Relaxed structures: amorphous Ga2Ge2O7 on GaN

The learned potential PET-MAD made the insulator by melting and quenching. DFT then relaxed each cell, the stacks only partly.

A periodic stack with two interfaces, and hydrogen caps where the channel is cut (Ga142Ge22H18N120O86), relaxed in r2SCAN:
388
Lattice="9.5674 5.5237 0 -9.5674 5.5237 0 0 0 48.4034" pbc="T T T"
Ga -1.615 2.74 -0.005
Ga 3.153 5.544 0.025
Ga -0.045 5.58 0.04
Ga -1.607 8.301 0.045
Ga 1.585 8.333 0.023
Ga 1.558 2.774 0.115
Ga -3.228 5.553 0.234
N -4.836 4.592 0.511
N -1.626 4.621 0.632
N 4.742 4.592 0.606
N 7.972 4.617 0.621
N 3.16 7.38 0.65
N -0.034 1.858 0.684
N 3.164 1.861 0.669
N -7.977 4.641 0.654
N 1.539 4.635 0.65
N -3.23 7.389 0.677
N -0.002 7.39 0.677
N 6.377 7.354 0.655
Ga -0.008 1.838 2.604
Ga 3.193 1.843 2.592
Ga -7.975 4.612 2.584
Ga -4.811 4.59 2.567
Ga -1.588 4.597 2.612
Ga 1.591 4.61 2.602
Ga 4.78 4.599 2.563
Ga 7.977 4.612 2.572
Ga -3.198 7.384 2.621
Ga 0.005 7.372 2.605
Ga 3.184 7.368 2.583
Ga 6.378 7.359 2.58
N 0 0 3.237
N -4.784 2.762 3.237
N -1.595 2.762 3.237
N 1.595 2.762 3.237
N 4.784 2.762 3.237
N -6.378 5.524 3.237
N -3.189 5.524 3.237
N 0 5.524 3.237
N 3.189 5.524 3.237
N 6.378 5.524 3.237
N -1.595 8.286 3.237
N 1.595 8.286 3.237
Ga 0 0 5.194
Ga -4.784 2.762 5.194
Ga -1.595 2.762 5.194
Ga 1.595 2.762 5.194
Ga 4.784 2.762 5.194
Ga -6.378 5.524 5.194
Ga -3.189 5.524 5.194
Ga 0 5.524 5.194
Ga 3.189 5.524 5.194
Ga 6.378 5.524 5.194
Ga -1.595 8.286 5.194
Ga 1.595 8.286 5.194
N -3.189 1.841 5.835
N 0 1.841 5.835
N 3.189 1.841 5.835
N -7.973 4.603 5.835
N -4.784 4.603 5.835
N -1.595 4.603 5.835
N 1.595 4.603 5.835
N 4.784 4.603 5.835
N 7.973 4.603 5.835
N -3.189 7.365 5.835
N 0 7.365 5.835
N 3.189 7.365 5.835
Ga -3.189 1.841 7.791
Ga 0 1.841 7.791
Ga 3.189 1.841 7.791
Ga -7.973 4.603 7.791
Ga -4.784 4.603 7.791
Ga -1.595 4.603 7.791
Ga 1.595 4.603 7.791
Ga 4.784 4.603 7.791
Ga 7.973 4.603 7.791
Ga -3.189 7.365 7.791
Ga 0 7.365 7.791
Ga 3.189 7.365 7.791
N 0 0 8.432
N -4.784 2.762 8.432
N -1.595 2.762 8.432
N 1.595 2.762 8.432
N 4.784 2.762 8.432
N -6.378 5.524 8.432
N -3.189 5.524 8.432
N 0 5.524 8.432
N 3.189 5.524 8.432
N 6.378 5.524 8.432
N -1.595 8.286 8.432
N 1.595 8.286 8.432
Ga 0 0 10.389
Ga -4.784 2.762 10.389
Ga -1.595 2.762 10.389
Ga 1.595 2.762 10.389
Ga 4.784 2.762 10.389
Ga -6.378 5.524 10.389
Ga -3.189 5.524 10.389
Ga 0 5.524 10.389
Ga 3.189 5.524 10.389
Ga 6.378 5.524 10.389
Ga -1.595 8.286 10.389
Ga 1.595 8.286 10.389
N -3.189 1.841 11.029
N 0 1.841 11.029
N 3.189 1.841 11.029
N -7.973 4.603 11.029
N -4.784 4.603 11.029
N -1.595 4.603 11.029
N 1.595 4.603 11.029
N 4.784 4.603 11.029
N 7.973 4.603 11.029
N -3.189 7.365 11.029
N 0 7.365 11.029
N 3.189 7.365 11.029
H -3.189 1.841 12.049
H 0 1.841 12.049
H 3.189 1.841 12.049
H -7.973 4.603 12.049
H -1.595 4.603 12.049
H 4.784 4.603 12.049
H -3.189 7.365 12.049
H 0 7.365 12.049
H 3.189 7.365 12.049
H -3.189 1.841 16.009
H 0 1.841 16.009
H 3.189 1.841 16.009
H -7.973 4.603 16.009
H -1.595 4.603 16.009
H 4.784 4.603 16.009
H -3.189 7.365 16.009
H 0 7.365 16.009
H 3.189 7.365 16.009
N -3.189 1.841 17.029
N 0 1.841 17.029
N 3.189 1.841 17.029
N -7.973 4.603 17.029
N -4.784 4.603 17.029
N -1.595 4.603 17.029
N 1.595 4.603 17.029
N 4.784 4.603 17.029
N 7.973 4.603 17.029
N -3.189 7.365 17.029
N 0 7.365 17.029
N 3.189 7.365 17.029
Ga 0 0 17.669
Ga -4.784 2.762 17.669
Ga -1.595 2.762 17.669
Ga 1.595 2.762 17.669
Ga 4.784 2.762 17.669
Ga -6.378 5.524 17.669
Ga -3.189 5.524 17.669
Ga 0 5.524 17.669
Ga 3.189 5.524 17.669
Ga 6.378 5.524 17.669
Ga -1.595 8.286 17.669
Ga 1.595 8.286 17.669
N 0 0 19.626
N -4.784 2.762 19.626
N -1.595 2.762 19.626
N 1.595 2.762 19.626
N 4.784 2.762 19.626
N -6.378 5.524 19.626
N -3.189 5.524 19.626
N 0 5.524 19.626
N 3.189 5.524 19.626
N 6.378 5.524 19.626
N -1.595 8.286 19.626
N 1.595 8.286 19.626
Ga -3.189 1.841 20.266
Ga 0 1.841 20.266
Ga 3.189 1.841 20.266
Ga -7.973 4.603 20.266
Ga -4.784 4.603 20.266
Ga -1.595 4.603 20.266
Ga 1.595 4.603 20.266
Ga 4.784 4.603 20.266
Ga 7.973 4.603 20.266
Ga -3.189 7.365 20.266
Ga 0 7.365 20.266
Ga 3.189 7.365 20.266
N -3.189 1.841 22.223
N 0 1.841 22.223
N 3.189 1.841 22.223
N -7.973 4.603 22.223
N -4.784 4.603 22.223
N -1.595 4.603 22.223
N 1.595 4.603 22.223
N 4.784 4.603 22.223
N 7.973 4.603 22.223
N -3.189 7.365 22.223
N 0 7.365 22.223
N 3.189 7.365 22.223
Ga 0 0 22.863
Ga -4.784 2.762 22.863
Ga -1.595 2.762 22.863
Ga 1.595 2.762 22.863
Ga 4.784 2.762 22.863
Ga -6.378 5.524 22.863
Ga -3.189 5.524 22.863
Ga 0 5.524 22.863
Ga 3.189 5.524 22.863
Ga 6.378 5.524 22.863
Ga -1.595 8.286 22.863
Ga 1.595 8.286 22.863
N 0 0 24.82
N -4.784 2.762 24.82
N -1.595 2.762 24.82
N 1.595 2.762 24.82
N 4.784 2.762 24.82
N -6.378 5.524 24.82
N -3.189 5.524 24.82
N 0 5.524 24.82
N 3.189 5.524 24.82
N 6.378 5.524 24.82
N -1.595 8.286 24.82
N 1.595 8.286 24.82
Ga -7.974 4.603 25.435
Ga 4.784 4.602 25.447
Ga -3.182 1.846 25.463
Ga 0.013 1.839 25.451
Ga 3.186 1.842 25.459
Ga -4.787 4.603 25.475
Ga -1.59 4.602 25.479
Ga 1.6 4.613 25.475
Ga -3.184 7.362 25.465
Ga -0.007 7.354 25.488
Ga 3.202 7.366 25.479
Ga -1.592 10.121 25.451
N -3.141 1.839 27.406
N 0.076 1.813 27.39
N -4.79 4.613 27.438
N -1.583 4.583 27.426
N 1.648 4.642 27.412
N 4.817 4.588 27.379
N -3.161 7.346 27.432
N -6.359 7.362 27.4
N -1.573 10.097 27.41
N 1.585 10.108 27.352
N -0.014 7.329 27.463
N 3.253 7.382 27.453
Ga -6.41 5.525 28.038
Ga -3.174 5.497 28.049
Ga 6.395 5.518 27.994
Ga -4.765 8.273 27.996
Ga 1.606 8.265 28.001
Ga 0.018 11.032 27.981
Ga -1.523 2.729 28.052
Ga -4.706 2.79 28.09
Ga 1.639 2.783 28.052
Ga 0.029 5.484 28.139
Ga 3.255 5.546 28.066
Ga -1.588 8.267 28.084
O -1.084 2.582 29.805
O 6.563 5.527 29.833
O -6.852 5.556 29.818
O 1.516 8.394 29.8
O -4.322 2.792 29.929
O 1.734 3.147 29.866
O -0.001 5.294 29.946
O 3.731 5.485 29.889
O -3.307 5.589 29.916
O -4.824 8.213 29.863
O -0.107 10.623 29.938
O -1.977 8.437 30.026
Ge 1.567 9.968 30.492
Ga 3.342 3.769 30.615
Ge 7.818 4.631 30.629
Ge -0.06 3.709 30.696
Ga -3.439 7.29 30.722
Ga -3.378 4.008 31.046
Ga 4.709 6.74 30.955
O -1.724 4.074 31.823
O 3.282 7.46 31.829
O 6.023 6.988 32.188
O 1.813 9.861 32.206
O 0.661 3.219 32.254
O -4.805 4.471 32.277
O 7.848 4.808 32.325
O 3.553 3.829 32.352
O -3.506 6.957 32.471
Ge 3.281 8.956 32.621
Ga 2.456 2.746 33.261
Ge 7.098 6.167 33.294
Ga -0.883 3.427 33.376
Ge -4.667 6.029 33.384
O -6.287 6.608 33.397
O -1.306 1.767 33.887
O 3.374 8.741 34.333
O -0.6 4.683 34.637
O 6.407 5.421 34.665
O 1.708 3.023 34.842
O -4.036 5.33 34.828
Ge 0.845 4.365 35.529
O 1.921 5.764 35.683
O 0.889 9.465 35.686
Ge 2.588 9.096 35.803
Ga 6.423 5.732 36.439
Ga -4.258 5.253 36.628
O -6.193 4.82 36.797
O 4.677 5.433 36.783
Ge 3.096 6.019 36.971
O 3.074 7.829 36.95
O 7.88 4.616 37.12
O 0.479 3.794 37.16
Ge 0 9.68 37.183
O -3.437 6.74 37.257
O 2.933 2.171 37.615
O 6.94 6.908 37.806
O -4.023 3.854 37.91
Ge 1.934 3.518 38.115
O -9.09 5.67 38.104
O 0.386 8.406 38.266
Ga -5.83 3.659 38.428
O 2.549 5.13 38.412
Ga -7.443 6.41 38.633
Ga 8.184 5.863 38.776
Ge -3.257 7.249 38.877
Ga -2.867 2.811 39.125
O -6.321 5.219 39.448
O -3.986 8.717 39.381
O 1.319 2.583 39.514
O 3.114 7.863 39.498
O -1.598 7.038 39.692
O -1.651 4.194 39.945
O -1.518 9.937 39.95
O -1.425 1.704 39.979
O -3.8 5.941 39.996
Ga -0.269 8.515 39.988
Ga -0.249 2.978 40.441
O -3.958 2.638 40.587
Ga 6.502 3.881 40.813
Ge -2.16 5.664 40.938
Ge 3.963 7.86 41.006
Ga -5.258 5.456 41.137
O 0.77 8.985 41.357
O -5.963 3.86 41.902
O 5.816 5.115 41.908
O -6.874 6.264 41.868
O -2.568 7.935 41.881
O -0.735 5.687 41.958
O 3.395 6.53 41.974
O 0.543 2.988 42.099
O 3.389 3.678 42.143
O -3.523 5.265 42.229
Ga -7.709 4.537 42.266
Ge 4.216 5.116 42.551
Ga 2.273 2.378 42.699
Ga -0.102 4.44 43.086
Ge -2.894 7.963 43.57
O -4.551 7.588 43.872
O -1.712 3.847 44.033
Ga -3.183 5.011 44.011
O -8.058 4.695 44.093
O 1.352 4.713 44.096
O -2.306 9.453 44.248
O 4.63 5.388 44.359
O -2.068 6.557 44.401
O 6.925 6.782 44.368
O 0.215 7.712 44.386
O 3.001 7.843 44.378
O 2.62 1.759 44.49
O 0.113 1.917 44.532
Ge 6.368 5.238 44.945
Ge 1.599 8.685 44.922
Ge -1.488 2.36 45.039
O -4.475 5.235 45.251
Ge -5.339 6.802 45.332
Ga 3.812 6.747 45.52
Ge -0.763 6.999 45.599
Ge 1.313 1.232 45.693
Ga 1.454 4.548 45.84
O -0.043 5.6 46.512
O -6.716 5.966 46.499
O -4.803 7.943 46.543
O 0.109 0.294 46.581
O -1.71 2.996 46.615
O 6.373 5.063 46.632
O 2.85 5.515 46.581
O 4.9 7.625 46.618
O 1.391 8.472 46.638
O 1.446 2.879 46.662
O -1.732 7.837 46.712
Ga 4.741 2.75 48.318
Ga -6.453 5.583 48.321
Ga 4.778 8.207 48.303
Ga -0.003 0.021 48.373
Ga 6.348 5.528 48.369

A periodic stack with two interfaces, and hydrogen caps where the channel is cut (Ga142Ge22H18N120O86), relaxed in r2SCAN:
388
Lattice="9.5674 5.5237 0 -9.5674 5.5237 0 0 0 48.0254" pbc="T T T"
Ga 6.394 5.519 0.011
Ga 3.137 5.574 0.042
Ga -1.64 2.818 0.117
Ga 1.604 2.789 0.087
Ga -0.024 5.525 0.125
Ga 4.746 8.28 0.062
N -0.024 1.912 0.643
N -4.761 4.595 0.645
N 4.761 4.627 0.557
N 8.004 4.647 0.609
N -3.183 7.45 0.579
N 0.002 7.387 0.591
N 3.2 1.9 0.676
N -1.626 4.645 0.711
N 1.584 4.63 0.695
N -7.954 4.658 0.655
N 6.363 7.348 0.65
N 3.158 7.382 0.69
Ga -0.002 1.847 2.604
Ga 3.197 1.847 2.606
Ga -7.966 4.611 2.588
Ga -4.78 4.604 2.592
Ga -1.603 4.61 2.633
Ga 1.595 4.605 2.631
Ga 4.779 4.6 2.567
Ga 7.982 4.608 2.574
Ga -3.188 7.382 2.559
Ga 0 7.377 2.575
Ga 3.18 7.37 2.615
Ga 6.373 7.36 2.611
N 0 0 3.237
N -4.784 2.762 3.237
N -1.595 2.762 3.237
N 1.595 2.762 3.237
N 4.784 2.762 3.237
N -6.378 5.524 3.237
N -3.189 5.524 3.237
N 0 5.524 3.237
N 3.189 5.524 3.237
N 6.378 5.524 3.237
N -1.595 8.286 3.237
N 1.595 8.286 3.237
Ga 0 0 5.194
Ga -4.784 2.762 5.194
Ga -1.595 2.762 5.194
Ga 1.595 2.762 5.194
Ga 4.784 2.762 5.194
Ga -6.378 5.524 5.194
Ga -3.189 5.524 5.194
Ga 0 5.524 5.194
Ga 3.189 5.524 5.194
Ga 6.378 5.524 5.194
Ga -1.595 8.286 5.194
Ga 1.595 8.286 5.194
N -3.189 1.841 5.835
N 0 1.841 5.835
N 3.189 1.841 5.835
N -7.973 4.603 5.835
N -4.784 4.603 5.835
N -1.595 4.603 5.835
N 1.595 4.603 5.835
N 4.784 4.603 5.835
N 7.973 4.603 5.835
N -3.189 7.365 5.835
N 0 7.365 5.835
N 3.189 7.365 5.835
Ga -3.189 1.841 7.792
Ga 0 1.841 7.792
Ga 3.189 1.841 7.792
Ga -7.973 4.603 7.792
Ga -4.784 4.603 7.792
Ga -1.595 4.603 7.792
Ga 1.595 4.603 7.792
Ga 4.784 4.603 7.792
Ga 7.973 4.603 7.792
Ga -3.189 7.365 7.792
Ga 0 7.365 7.792
Ga 3.189 7.365 7.792
N 0 0 8.432
N -4.784 2.762 8.432
N -1.595 2.762 8.432
N 1.595 2.762 8.432
N 4.784 2.762 8.432
N -6.378 5.524 8.432
N -3.189 5.524 8.432
N 0 5.524 8.432
N 3.189 5.524 8.432
N 6.378 5.524 8.432
N -1.595 8.286 8.432
N 1.595 8.286 8.432
Ga 0 0 10.389
Ga -4.784 2.762 10.389
Ga -1.595 2.762 10.389
Ga 1.595 2.762 10.389
Ga 4.784 2.762 10.389
Ga -6.378 5.524 10.389
Ga -3.189 5.524 10.389
Ga 0 5.524 10.389
Ga 3.189 5.524 10.389
Ga 6.378 5.524 10.389
Ga -1.595 8.286 10.389
Ga 1.595 8.286 10.389
N -3.189 1.841 11.029
N 0 1.841 11.029
N 3.189 1.841 11.029
N -7.973 4.603 11.029
N -4.784 4.603 11.029
N -1.595 4.603 11.029
N 1.595 4.603 11.029
N 4.784 4.603 11.029
N 7.973 4.603 11.029
N -3.189 7.365 11.029
N 0 7.365 11.029
N 3.189 7.365 11.029
H -3.189 1.841 12.049
H 0 1.841 12.049
H 3.189 1.841 12.049
H -7.973 4.603 12.049
H -1.595 4.603 12.049
H 4.784 4.603 12.049
H -3.189 7.365 12.049
H 0 7.365 12.049
H 3.189 7.365 12.049
H -3.189 1.841 16.009
H 0 1.841 16.009
H 3.189 1.841 16.009
H -7.973 4.603 16.009
H -1.595 4.603 16.009
H 4.784 4.603 16.009
H -3.189 7.365 16.009
H 0 7.365 16.009
H 3.189 7.365 16.009
N -3.189 1.841 17.029
N 0 1.841 17.029
N 3.189 1.841 17.029
N -7.973 4.603 17.029
N -4.784 4.603 17.029
N -1.595 4.603 17.029
N 1.595 4.603 17.029
N 4.784 4.603 17.029
N 7.973 4.603 17.029
N -3.189 7.365 17.029
N 0 7.365 17.029
N 3.189 7.365 17.029
Ga 0 0 17.669
Ga -4.784 2.762 17.669
Ga -1.595 2.762 17.669
Ga 1.595 2.762 17.669
Ga 4.784 2.762 17.669
Ga -6.378 5.524 17.669
Ga -3.189 5.524 17.669
Ga 0 5.524 17.669
Ga 3.189 5.524 17.669
Ga 6.378 5.524 17.669
Ga -1.595 8.286 17.669
Ga 1.595 8.286 17.669
N 0 0 19.626
N -4.784 2.762 19.626
N -1.595 2.762 19.626
N 1.595 2.762 19.626
N 4.784 2.762 19.626
N -6.378 5.524 19.626
N -3.189 5.524 19.626
N 0 5.524 19.626
N 3.189 5.524 19.626
N 6.378 5.524 19.626
N -1.595 8.286 19.626
N 1.595 8.286 19.626
Ga -3.189 1.841 20.266
Ga 0 1.841 20.266
Ga 3.189 1.841 20.266
Ga -7.973 4.603 20.266
Ga -4.784 4.603 20.266
Ga -1.595 4.603 20.266
Ga 1.595 4.603 20.266
Ga 4.784 4.603 20.266
Ga 7.973 4.603 20.266
Ga -3.189 7.365 20.266
Ga 0 7.365 20.266
Ga 3.189 7.365 20.266
N -3.189 1.841 22.223
N 0 1.841 22.223
N 3.189 1.841 22.223
N -7.973 4.603 22.223
N -4.784 4.603 22.223
N -1.595 4.603 22.223
N 1.595 4.603 22.223
N 4.784 4.603 22.223
N 7.973 4.603 22.223
N -3.189 7.365 22.223
N 0 7.365 22.223
N 3.189 7.365 22.223
Ga 0 0 22.863
Ga -4.784 2.762 22.863
Ga -1.595 2.762 22.863
Ga 1.595 2.762 22.863
Ga 4.784 2.762 22.863
Ga -6.378 5.524 22.863
Ga -3.189 5.524 22.863
Ga 0 5.524 22.863
Ga 3.189 5.524 22.863
Ga 6.378 5.524 22.863
Ga -1.595 8.286 22.863
Ga 1.595 8.286 22.863
N 0 0 24.82
N -4.784 2.762 24.82
N -1.595 2.762 24.82
N 1.595 2.762 24.82
N 4.784 2.762 24.82
N -6.378 5.524 24.82
N -3.189 5.524 24.82
N 0 5.524 24.82
N 3.189 5.524 24.82
N 6.378 5.524 24.82
N -1.595 8.286 24.82
N 1.595 8.286 24.82
Ga -7.965 4.604 25.426
Ga 4.786 4.598 25.445
Ga -3.186 1.842 25.468
Ga -0.006 1.849 25.474
Ga 3.185 1.84 25.499
Ga -4.78 4.601 25.471
Ga -1.589 4.593 25.541
Ga 1.588 4.6 25.464
Ga -3.189 7.359 25.466
Ga -0.003 7.355 25.459
Ga 3.197 7.364 25.467
Ga -1.598 10.118 25.479
N -7.942 4.586 27.329
N -0.016 1.828 27.414
N -4.77 4.57 27.409
N 1.587 4.569 27.391
N 4.792 4.573 27.358
N -3.189 7.327 27.389
N 0.005 7.322 27.385
N 3.21 7.341 27.429
N 6.376 7.337 27.398
N -6.393 7.343 27.491
N -1.594 10.085 27.453
N -1.575 4.552 27.572
Ga 3.199 5.48 27.99
Ga 6.363 5.494 28.025
Ga -4.765 8.278 28.048
Ga 1.595 8.274 27.952
Ga 0.032 11.01 27.963
Ga 1.559 2.749 28.074
Ga -6.369 5.473 28.053
Ga -3.203 5.508 28.103
Ga 0.051 5.518 28.136
Ga -1.591 8.219 28.056
Ga 4.802 8.26 28.051
Ga -1.619 2.654 28.182
O -9.126 5.596 29.737
O 1.403 8.478 29.749
O 3.212 5.163 29.785
O 6.054 5.578 29.846
O -4.486 8.373 29.848
O -4.487 2.792 29.924
O 1.21 2.97 29.95
O -6.335 5.101 29.883
O -3.514 5.621 29.924
O -1.556 7.818 29.857
O -1.699 2.025 29.974
O 0.528 5.722 29.955
Ge 1.794 4.569 30.735
Ge 6.129 7.107 30.848
Ga -3.174 7.302 30.784
Ge 1.694 10.043 30.76
Ga 0.136 1.581 30.858
Ga 0.077 7.557 30.865
Ga 4.881 4.364 31.02
Ga -4.789 4.466 30.951
O 3.171 3.977 31.845
O -8.172 5.928 31.918
O 0.499 9.153 31.855
O 3.159 9.203 31.888
O -3.25 2.888 32.103
O 5.187 5.971 32.065
O -3.428 8.66 32.059
O -1.091 6.839 32.224
O 0.794 4.366 32.301
O -4.219 5.665 32.296
O 1.545 6.794 32.265
O -0.601 1.971 32.477
Ge 0.037 5.811 33.08
Ge 2.551 8.021 33.059
Ge -1.854 2.887 33.196
Ga 0.539 10.437 33.25
Ga 2.3 3.565 33.434
O -1.699 4.667 33.48
O -1.285 10.196 33.499
Ga -2.639 8.848 33.698
O 2.517 1.792 33.767
Ge -3.356 5.523 33.773
Ga 4.578 5.741 34.021
O 3.709 7.319 34.118
O 1.653 9.064 34.302
O 6.153 4.937 34.507
O -3.393 7.14 34.493
O -2.255 1.964 34.647
O 3.393 4.411 34.703
O 0.497 6.066 34.704
O 0.19 0.52 34.78
O 0.672 3.344 34.806
Ge 7.813 5.807 34.836
O -3.789 4.399 35.033
Ge 1.408 1.743 35.106
O -1.623 8.37 35.402
Ga 0.409 4.773 36.001
Ge 1.727 8.735 36.109
Ge -3.002 7.651 36.419
O 2.397 1.837 36.503
Ga 3.366 3.425 36.462
O 5.301 3.396 36.528
O 4.957 6.278 36.501
Ge -2.936 4.558 36.602
O 7.787 5.284 36.569
O 3.352 8.785 36.646
O -1.231 4.56 36.734
O 0.577 7.604 36.821
O 0.739 10.055 36.804
Ge -0.698 8.997 36.872
O 1.854 4.563 37.162
Ga 6.07 4.981 37.237
O -3.475 6.153 37.15
Ge 4.58 7.765 37.321
O -3.612 3.283 37.572
O -2.046 8.445 37.855
O 3.583 2.953 38.417
Ga 1.887 3.653 38.797
O 4.194 7.28 38.979
O 0.513 2.543 39.061
O 5.79 5.025 39.101
Ga 4.513 3.753 39.742
O -2.181 1.914 39.798
O 2.869 4.745 40.06
Ga 5.837 6.613 40.137
Ga 2.887 6.577 40.163
Ge -0.589 2.271 40.352
O 1.407 7.078 40.981
O -4.252 8.532 41.172
O 4.339 7.047 41.334
O 0.095 0.982 41.438
O -0.474 3.662 41.385
O -1.097 9.277 41.493
Ga 6.699 3.922 41.763
O 6.263 5.7 41.91
Ge 0.15 10.391 41.911
O 1.682 9.688 42.171
Ga 1.589 7.88 42.554
Ge 4.89 6.497 42.901
Ga -0.242 3.669 43.121
O 3.117 7.296 43.608
O -3.637 2.115 43.725
O 1.352 4.474 43.778
O -1.586 4.736 43.843
O 0.18 7.693 43.848
O -2.594 9.099 43.879
O -0.258 10.523 43.874
O 4.571 5.079 44.014
O -7.382 6.76 44.094
O -0.483 2.244 44.297
Ge -0.844 8.884 44.509
Ge 0.554 0.921 44.653
Ge 5.75 4.262 44.988
Ge 1.568 4.581 45.442
Ga -6.288 7.301 45.408
Ga 6.257 7.429 45.43
Ga 3.003 7.548 45.384
Ge -1.693 4.678 45.51
O 4.824 3.054 45.941
O 6.399 5.587 46.087
O 2.674 5.753 46.198
O 1.788 8.545 46.214
O -1.361 8.815 46.16
O 0.569 0.476 46.321
O -2.131 3.068 46.304
O 2.056 3.064 46.272
O -0.016 4.952 46.294
O -2.67 5.841 46.29
O 4.65 7.865 46.273
O -5.622 6.02 46.428
Ga 4.776 2.769 47.931
Ga -1.552 8.331 47.92
Ga 0.043 0.057 47.994
Ga -6.353 5.558 48.016
Ga -3.22 5.585 48.014
Ga 1.603 8.355 47.99
